Relaxed surfaces of Zr6Ni7Sn6 (P3m1)

Miller indices refer to the conventional cell with roughly a = 4.3 Å, c = 21.3 Å. A slab's termination, or an adsorbate's site, needn't be the most stable one. Unless it was free, the lattice is the bulk crystal's, which may come from another functional.

A (0001) slab (7 Ni, 6 Sn and 6 Zr atoms), relaxed in r2SCAN with the first 10 atoms held:
19
Lattice="4.3422 0 0 -2.1711 3.7604 0 0 0 34.5743" pbc="T T F"
Ni 0 2.507 11.902
Zr 0 0 12.783
Sn 0 2.507 14.546
Ni 0 0 15.421
Zr 2.171 1.253 16.301
Sn 0 0 18.065
Ni 2.171 1.253 18.931
Zr 0 2.507 19.821
Sn 2.171 1.253 21.572
Ni 0 2.507 22.454
Sn 0 0 7.708
Ni 2.171 1.253 8.401
Zr 0 2.507 9.245
Sn 2.171 1.253 11.034
Zr 0 0 23.329
Ni 2.171 1.253 24.54
Sn 0 2.507 25.218
Ni 0 0 26.196
Zr 2.171 1.253 27.002

A (0001) slab (7 Ni, 6 Sn and 6 Zr atoms), relaxed in r2SCAN with the first 10 atoms held:
19
Lattice="4.3422 0 0 -2.1711 3.7604 0 0 0 34.5544" pbc="T T F"
Ni 0 0 12.058
Zr 2.171 1.253 13.002
Sn 0 0 14.733
Ni 2.171 1.253 15.628
Zr 0 2.507 16.493
Sn 2.171 1.253 18.264
Ni 0 2.507 19.135
Zr 0 0 20.016
Sn 0 2.507 21.779
Ni 0 0 22.654
Sn 2.171 1.253 7.606
Ni 0 2.507 8.315
Zr 0 0 9.199
Ni 2.171 1.253 10.415
Sn 0 2.507 11.11
Zr 2.171 1.253 23.54
Sn 0 0 25.298
Ni 2.171 1.253 26.231
Zr 0 2.507 26.955

A (10-11) slab (21 Ni, 18 Sn and 18 Zr atoms), relaxed in r2SCAN with the first 21 atoms held:
57
Lattice="4.3422 0 0 2.1711 21.6345 0 0 0 26.4367" pbc="T T F"
Zr 4.342 15.683 11.203
Sn 4.342 3.114 11.53
Ni 4.342 18.276 11.661
Zr 2.171 11.998 11.826
Sn 4.342 20.998 12.141
Ni 2.171 14.589 12.283
Zr 4.342 8.316 12.449
Sn 2.171 17.189 12.742
Ni 4.342 10.914 12.907
Zr 2.171 4.629 13.071
Ni 2.171 20.014 13.241
Sn 4.342 13.518 13.367
Ni 2.171 7.23 13.53
Zr 4.342 0.973 13.698
Sn 2.171 9.834 13.989
Ni 4.342 3.56 14.155
Zr 4.342 18.7 14.281
Sn 4.342 6.155 14.613
Ni 4.342 21.46 14.768
Zr 2.171 15.03 14.906
Sn 2.171 2.46 15.234
Zr 2.171 16.251 7.694
Zr 4.342 12.621 8.229
Ni 2.171 18.984 8.185
Sn 4.342 0.012 8.412
Ni 4.342 15.191 8.559
Zr 2.171 8.956 8.852
Sn 4.342 17.888 8.939
Ni 2.171 11.535 9.16
Zr 4.342 5.273 9.46
Ni 4.342 20.558 9.455
Sn 2.171 14.122 9.699
Ni 4.342 7.864 9.784
Zr 2.171 1.643 9.905
Sn 4.342 10.466 10.3
Ni 2.171 4.21 10.424
Zr 2.171 19.347 10.582
Sn 2.171 6.793 10.916
Ni 4.342 0.484 11.076
Ni 2.171 17.626 15.395
Zr 4.342 11.355 15.546
Sn 2.171 20.301 15.791
Ni 4.342 13.925 15.971
Zr 2.171 7.647 16.171
Ni 2.171 10.25 16.59
Sn 4.342 16.505 16.57
Zr 4.342 3.914 16.813
Sn 2.171 12.83 16.883
Ni 4.342 6.545 17.216
Ni 4.342 19.282 17.239
Zr 2.171 0.228 17.39
Sn 4.342 9.133 17.482
Ni 2.171 2.83 17.851
Zr 2.171 18.089 17.916
Sn 2.171 5.422 18.105
Ni 2.171 20.696 18.248
Sn 4.342 1.66 18.772

A (10-18) slab (35 Ni, 30 Sn and 30 Zr atoms), relaxed in r2SCAN with the first 19 atoms held:
95
Lattice="4.3422 0 0 0 36.8637 0 0 0 23.8776" pbc="T T F"
Zr 0 5.604 11.847
Sn 0 2.544 11.863
Ni 2.171 4.077 11.859
Sn 0 8.743 11.941
Ni 2.171 22.566 11.94
Zr 0 24.099 11.935
Sn 0 27.163 11.925
Ni 2.171 28.692 11.915
Zr 0 30.224 11.908
Sn 0 33.289 11.899
Ni 2.171 34.812 11.881
Zr 0 36.35 11.883
Ni 2.171 7.271 12.031
Ni 2.171 10.293 11.96
Zr 0 11.861 12.007
Sn 0 14.908 11.97
Ni 2.171 16.448 11.977
Zr 0 17.971 11.958
Sn 0 21.04 11.954
Sn 0 2.568 7.445
Sn 0 8.775 7.393
Zr 0 11.873 7.459
Sn 0 14.963 7.476
Sn 0 21.026 7.487
Sn 0 27.155 7.492
Sn 0 33.292 7.469
Zr 0 5.62 7.626
Ni 2.171 4.125 7.688
Ni 2.171 13.427 7.716
Ni 2.171 16.402 7.749
Zr 0 18.013 7.707
Zr 0 24.081 7.716
Zr 0 30.206 7.685
Ni 2.171 34.842 7.733
Zr 0 36.337 7.663
Ni 2.171 10.383 7.753
Ni 2.171 22.576 7.78
Ni 2.171 28.705 7.757
Ni 0 10.402 9.594
Ni 0 0.995 9.698
Zr 2.171 2.577 9.672
Sn 2.171 5.657 9.712
Ni 0 7.143 9.664
Zr 2.171 8.708 9.671
Ni 0 13.367 9.747
Zr 2.171 27.18 9.737
Ni 0 31.723 9.732
Zr 2.171 33.305 9.711
Sn 2.171 11.882 9.842
Sn 2.171 17.993 9.809
Ni 0 19.463 9.776
Zr 2.171 21.057 9.754
Sn 2.171 24.129 9.808
Ni 0 25.595 9.759
Sn 2.171 30.255 9.781
Sn 2.171 36.385 9.756
Zr 2.171 14.963 9.85
Zr 2.171 2.551 14.007
Sn 2.171 30.255 14.041
Sn 2.171 36.33 14.016
Ni 0 0.983 14.092
Sn 2.171 5.69 14.101
Ni 0 7.179 14.139
Sn 2.171 11.877 14.122
Ni 0 13.36 14.144
Sn 2.171 18.017 14.096
Ni 0 19.479 14.124
Zr 2.171 21.066 14.137
Sn 2.171 24.138 14.066
Ni 0 25.603 14.101
Zr 2.171 27.186 14.108
Ni 0 31.729 14.083
Zr 2.171 33.292 14.085
Zr 2.171 8.811 14.231
Zr 2.171 14.939 14.17
Ni 0 4.2 14.272
Ni 2.171 1.06 16.128
Ni 2.171 4.091 16.11
Ni 2.171 16.473 16.128
Ni 2.171 22.6 16.102
Ni 2.171 28.719 16.078
Zr 0 30.211 16.135
Ni 2.171 34.849 16.087
Ni 2.171 10.359 16.167
Zr 0 11.855 16.213
Zr 0 17.978 16.185
Zr 0 24.098 16.16
Zr 0 36.32 16.227
Zr 0 5.731 16.297
Sn 0 33.28 16.346
Sn 0 2.581 16.442
Sn 0 8.794 16.449
Sn 0 14.92 16.416
Sn 0 21.049 16.383
Sn 0 27.172 16.356

A (11-20) slab (35 Ni, 30 Sn and 30 Zr atoms), relaxed in r2SCAN:
95
Lattice="7.5209 0 0 0 21.3052 0 0 0 23.6844" pbc="T T F"
Sn 2.496 0.869 7.337
Sn 0.027 4.465 7.363
Sn 5.031 8.012 7.4
Sn 2.517 11.549 7.402
Sn 0.005 15.091 7.363
Sn 4.965 18.604 7.363
Zr 7.519 20.35 7.404
Ni 5.074 0 7.614
Ni 7.45 1.689 7.621
Zr 5.058 2.692 7.562
Zr 2.529 6.239 7.605
Zr 0.023 9.784 7.62
Zr 5.016 13.341 7.611
Ni 4.978 15.974 7.638
Zr 2.471 16.828 7.579
Ni 5.032 5.345 7.673
Ni 2.505 8.879 7.681
Ni 7.507 12.427 7.673
Ni 2.51 19.525 7.651
Ni 1.188 21.291 9.535
Ni 3.772 1.793 9.627
Zr 1.232 2.739 9.614
Zr 1.235 13.3 9.645
Zr 6.258 16.818 9.627
Ni 6.308 19.53 9.605
Sn 6.259 0.906 9.729
Sn 3.749 4.441 9.684
Ni 1.292 5.374 9.661
Zr 6.263 6.221 9.655
Sn 1.239 7.989 9.71
Ni 6.308 8.912 9.671
Zr 3.752 9.767 9.654
Sn 6.241 11.532 9.705
Ni 3.793 12.464 9.668
Sn 3.732 15.081 9.701
Ni 1.274 15.971 9.66
Sn 1.218 18.574 9.658
Zr 3.742 20.321 9.676
Ni 4.956 0.052 11.842
Sn 2.468 0.919 11.842
Ni 7.514 1.83 11.842
Zr 5.024 2.752 11.842
Sn 0.024 4.488 11.842
Ni 5.017 5.351 11.842
Zr 2.545 6.247 11.842
Sn 5.036 8.02 11.842
Ni 2.513 8.886 11.842
Zr 0.031 9.795 11.842
Sn 2.523 11.561 11.842
Ni 7.517 12.431 11.842
Zr 5.037 13.335 11.842
Sn 0.014 15.092 11.842
Ni 5.015 15.958 11.842
Zr 2.517 16.858 11.842
Sn 5.06 18.586 11.842
Ni 2.496 19.459 11.842
Zr 0.018 20.345 11.842
Sn 6.259 0.906 13.955
Sn 3.749 4.441 14.001
Ni 1.292 5.374 14.023
Zr 6.263 6.221 14.029
Sn 1.239 7.989 13.974
Ni 6.308 8.912 14.013
Zr 3.752 9.767 14.03
Sn 6.241 11.532 13.979
Ni 3.793 12.464 14.016
Zr 1.235 13.3 14.04
Sn 3.732 15.081 13.984
Ni 1.274 15.971 14.024
Sn 1.218 18.574 14.027
Zr 3.742 20.321 14.008
Ni 3.772 1.793 14.058
Zr 1.232 2.739 14.07
Zr 6.258 16.818 14.057
Ni 6.308 19.53 14.079
Ni 1.188 21.291 14.149
Ni 5.032 5.345 16.011
Ni 2.505 8.879 16.003
Ni 7.507 12.427 16.012
Ni 4.978 15.974 16.046
Ni 2.51 19.525 16.033
Ni 5.074 0 16.071
Ni 7.45 1.689 16.063
Zr 5.058 2.692 16.123
Zr 2.529 6.239 16.08
Zr 0.023 9.784 16.064
Zr 5.016 13.341 16.074
Zr 2.471 16.828 16.105
Sn 2.496 0.869 16.347
Sn 0.027 4.465 16.321
Sn 5.031 8.012 16.285
Sn 2.517 11.549 16.282
Sn 0.005 15.091 16.322
Sn 4.965 18.604 16.321
Zr 7.519 20.35 16.28

A (10-13) slab (28 Ni, 24 Sn and 24 Zr atoms), relaxed in r2SCAN with the first 32 atoms held:
76
Lattice="4.3422 0 0 2.1711 24.1077 0 0 0 29.0418" pbc="T T F"
Zr 2.171 6.877 11.89
Ni 2.171 1.826 12.052
Sn 4.342 20.799 12.17
Zr 4.342 10.572 12.428
Ni 4.342 5.511 12.585
Sn 4.342 0.448 12.741
Ni 2.171 19.525 12.914
Zr 2.171 14.27 12.968
Ni 2.171 9.208 13.124
Sn 2.171 4.155 13.286
Zr 4.342 17.955 13.501
Ni 4.342 12.896 13.659
Sn 4.342 7.848 13.823
Zr 2.171 21.853 14.147
Ni 2.171 16.596 14.2
Sn 2.171 11.545 14.362
Zr 2.171 1.417 14.673
Ni 4.342 20.431 14.812
Sn 4.342 15.231 14.895
Zr 4.342 5.117 15.213
Ni 4.342 0.066 15.376
Sn 2.171 19.039 15.494
Zr 2.171 8.812 15.752
Ni 2.171 3.751 15.909
Sn 4.342 22.796 16.064
Ni 4.342 17.766 16.238
Zr 4.342 12.51 16.291
Ni 4.342 7.448 16.448
Sn 4.342 2.395 16.609
Zr 2.171 16.195 16.824
Ni 2.171 11.137 16.983
Sn 2.171 6.088 17.146
Zr 4.342 1.236 7.669
Zr 2.171 4.934 8.133
Ni 4.342 24.031 8.283
Ni 4.342 3.59 8.702
Zr 4.342 8.615 8.675
Sn 2.171 22.541 8.737
Ni 2.171 7.278 9.219
Zr 2.171 12.31 9.218
Sn 2.171 2.245 9.454
Ni 4.342 21.268 9.648
Ni 4.342 10.97 9.761
Zr 4.342 16.004 9.768
Sn 4.342 5.913 9.974
Zr 2.171 19.768 10.129
Ni 2.171 14.662 10.298
Sn 2.171 9.603 10.509
Ni 4.342 18.41 10.777
Zr 4.342 23.622 10.82
Sn 4.342 13.297 11.05
Zr 4.342 3.18 11.365
Sn 2.171 17.038 11.542
Ni 2.171 22.163 11.453
Zr 4.342 20.048 17.493
Ni 4.342 14.862 17.572
Sn 4.342 9.794 17.684
Zr 2.171 23.74 18.011
Ni 2.171 18.631 18.128
Sn 2.171 13.47 18.197
Zr 2.171 3.364 18.552
Ni 4.342 22.389 18.673
Sn 4.342 17.318 18.916
Zr 4.342 7.085 19.099
Ni 4.342 1.997 19.207
Sn 2.171 21.029 19.212
Ni 2.171 15.836 19.383
Zr 2.171 10.793 19.636
Sn 2.171 0.664 19.715
Ni 2.171 5.719 19.751
Zr 4.342 14.593 20.205
Sn 4.342 4.38 20.258
Ni 4.342 9.448 20.305
Ni 2.171 13.152 20.695
Sn 2.171 8.099 20.814
Sn 4.342 11.886 21.337

A (01-14) slab (28 Ni, 24 Sn and 24 Zr atoms), relaxed in r2SCAN with the first 31 atoms held:
76
Lattice="4.3422 0 0 0 26.08 0 0 0 27.304" pbc="T T F"
Zr 2.171 1.53 12.019
Sn 0 3.667 12.045
Zr 2.171 5.828 12.054
Sn 0 7.998 12.056
Zr 2.171 10.152 12.07
Sn 0 12.315 12.077
Zr 2.171 14.472 12.089
Sn 0 16.636 12.095
Zr 2.171 18.794 12.106
Sn 0 20.947 12.121
Zr 2.171 23.103 12.132
Sn 0 25.371 12.066
Ni 2.171 25.459 13.538
Ni 0 1.482 13.588
Ni 0 5.845 13.577
Ni 0 10.155 13.602
Ni 0 14.476 13.62
Ni 0 18.789 13.644
Ni 0 23.113 13.66
Sn 2.171 1.46 15.138
Zr 0 3.699 15.091
Sn 2.171 5.836 15.117
Zr 0 7.997 15.126
Sn 2.171 10.167 15.128
Zr 0 12.321 15.142
Sn 2.171 14.484 15.149
Zr 0 16.641 15.161
Sn 2.171 18.805 15.167
Zr 0 20.962 15.178
Sn 2.171 23.116 15.193
Zr 0 25.272 15.204
Ni 0 14.471 7.76
Sn 2.171 1.539 8.909
Sn 2.171 5.842 8.915
Sn 2.171 10.118 8.938
Sn 2.171 23.113 8.903
Sn 2.171 14.47 8.974
Sn 2.171 18.787 8.961
Zr 0 25.527 8.99
Zr 0 3.682 9.059
Zr 0 7.989 9.067
Zr 0 12.235 9.078
Zr 0 16.703 9.101
Zr 0 20.869 9.098
Ni 0 23.444 10.331
Ni 2.171 3.693 10.534
Ni 2.171 25.355 10.48
Ni 2.171 7.985 10.561
Ni 2.171 12.31 10.566
Ni 2.171 16.623 10.589
Ni 2.171 20.928 10.6
Ni 2.171 3.648 16.614
Ni 2.171 7.996 16.641
Ni 2.171 12.318 16.649
Ni 0 1.364 16.663
Ni 2.171 16.655 16.674
Ni 2.171 21.001 16.694
Ni 2.171 25.287 16.74
Sn 0 3.606 18.15
Zr 2.171 5.823 18.127
Zr 2.171 10.122 18.135
Zr 2.171 14.493 18.149
Zr 2.171 18.873 18.158
Zr 2.171 23.178 18.199
Zr 2.171 1.372 18.289
Sn 0 7.921 18.313
Sn 0 12.309 18.259
Sn 0 16.689 18.299
Sn 0 21.119 18.317
Sn 0 25.293 18.443
Ni 0 5.656 19.541
Ni 0 10.129 19.493
Ni 0 14.488 19.503
Ni 0 18.902 19.499
Ni 0 1.552 19.604
Ni 2.171 3.655 19.553

A (01-13) slab (28 Ni, 24 Sn and 24 Zr atoms), relaxed in r2SCAN with the first 28 atoms held:
76
Lattice="4.3422 0 0 -2.1711 24.1077 0 0 0 28.0703" pbc="T T F"
Zr 2.171 9.629 11.644
Sn 0 11.78 11.923
Ni 0 0.701 12.117
Zr 2.171 13.916 12.211
Ni 2.171 3.043 12.295
Sn 0 16.06 12.494
Ni 0 5.122 12.612
Zr 2.171 18.198 12.781
Sn 0 20.343 13.063
Ni 0 9.451 13.157
Zr 2.171 22.482 13.349
Sn 2.171 0.508 13.637
Ni 0 13.723 13.732
Zr 0 2.646 13.924
Sn 2.171 4.903 14.147
Ni 0 18.006 14.3
Zr 0 7.13 14.386
Sn 2.171 9.246 14.684
Ni 0 22.282 14.873
Zr 0 11.389 14.968
Sn 2.171 13.54 15.247
Ni 2.171 2.46 15.44
Zr 0 15.675 15.535
Ni 0 4.803 15.618
Sn 2.171 17.819 15.817
Ni 2.171 6.882 15.936
Zr 0 19.957 16.104
Sn 2.171 22.103 16.386
Sn 2.171 1.48 7.47
Zr 0 3.51 7.946
Ni 0 14.438 7.887
Sn 2.171 5.728 8.019
Ni 0 0.512 8.371
Zr 0 7.829 8.399
Ni 0 18.708 8.427
Sn 2.171 9.977 8.532
Zr 0 12.045 8.936
Ni 0 23.25 8.872
Sn 2.171 14.257 9.107
Ni 2.171 3.422 9.413
Zr 0 16.402 9.516
Sn 2.171 18.576 9.671
Ni 2.171 7.693 9.888
Zr 0 20.711 10.056
Sn 2.171 22.841 10.234
Ni 2.171 11.951 10.427
Zr 2.171 0.916 10.512
Sn 0 3.116 10.865
Ni 2.171 16.235 10.991
Zr 2.171 5.387 11.093
Sn 0 7.492 11.382
Ni 2.171 20.519 11.541
Ni 2.171 11.206 16.468
Zr 2.171 0.141 16.658
Sn 0 2.277 16.935
Ni 2.171 15.493 17.04
Zr 2.171 4.416 17.296
Sn 0 6.59 17.454
Ni 2.171 19.813 17.605
Zr 2.171 8.849 17.706
Sn 0 10.881 18.125
Zr 2.171 13.116 18.222
Ni 2.171 24.057 18.16
Sn 0 15.304 18.652
Ni 0 4.174 18.756
Zr 2.171 17.504 18.789
Ni 0 8.421 19.127
Ni 2.171 6.787 19.227
Sn 0 19.733 19.227
Zr 2.171 21.805 19.374
Ni 0 12.956 19.555
Sn 0 23.921 19.778
Zr 0 1.915 19.922
Ni 0 17.369 20.111
Sn 2.171 4.064 20.391
Zr 0 6.136 20.431
